Relaxed structures: Pmn21 Cu3AsS4(010) on P63/m Si3N4(10-10)

1 cell of Cu3AsS4(010) on 2 of Si3N4(10-10), with [001] along [0001]; the film is strained by +3.6% and −4.9% in the plane and +0.2% along its normal. The learned potential PET-MAD placed the film on the substrate, for up to three pairs of terminations. DFT then relaxed up to 6 Å on each side of the interface, with the rest of the substrate held and the rest of the film rigid, and the same atoms of each slab alone.

The strained slab of Pmn21 Cu3AsS4(010) alone (8 As, 24 Cu and 32 S atoms), relaxed in r2SCAN+rVV10:
64
Lattice="5.8054 0 0 0 7.5971 0 0 0 38.4" pbc="T T F"
S 5.706 0.54 7.361
S 5.707 4.409 7.363
Cu 1.948 0.617 8.09
Cu 1.95 4.332 8.089
S 2.908 6.273 8.373
As 5.125 6.273 8.446
Cu 5.245 2.474 8.533
S 2.976 2.474 8.651
Cu 2.233 6.276 10.556
S 5.792 6.275 10.607
S 0.009 2.477 10.761
As 2.22 2.476 10.766
Cu 5.115 0.548 11.685
Cu 5.117 4.406 11.686
S 2.883 0.557 11.754
S 2.884 4.396 11.752
Cu 2.207 0.6 13.909
S 5.788 0.565 13.861
Cu 2.21 4.354 13.906
S 5.786 4.386 13.864
S 2.931 6.276 14.861
As 5.131 6.275 14.91
S 2.904 2.477 14.968
Cu 5.139 2.475 14.981
Cu 2.235 6.274 17.022
S 5.805 6.273 17.034
S 0.029 2.476 17.14
As 2.229 2.477 17.092
S 2.883 0.589 18.139
Cu 5.111 0.558 18.094
S 2.884 4.365 18.14
Cu 5.111 4.393 18.097
Cu 2.207 0.6 20.306
S 5.788 0.565 20.259
Cu 2.21 4.354 20.303
S 5.786 4.386 20.261
S 2.931 6.276 21.258
As 5.131 6.275 21.307
S 2.904 2.477 21.366
Cu 5.139 2.475 21.378
Cu 2.235 6.274 23.419
S 5.805 6.273 23.431
S 0.029 2.476 23.538
As 2.229 2.477 23.49
S 2.883 0.589 24.536
Cu 5.111 0.558 24.491
S 2.884 4.365 24.537
Cu 5.111 4.393 24.494
S 5.792 0.591 26.641
S 5.788 4.355 26.643
Cu 2.219 0.617 26.708
Cu 2.216 4.345 26.703
S 2.92 6.276 27.633
As 5.125 6.271 27.599
S 2.871 2.482 27.799
Cu 5.114 2.47 27.841
S 0.084 6.273 29.707
Cu 2.37 6.272 29.866
As 2.176 2.473 29.953
S 5.773 2.473 30.043
Cu 4.819 0.494 30.282
Cu 4.821 4.453 30.282
S 2.793 4.313 31.05
S 2.791 0.634 31.054
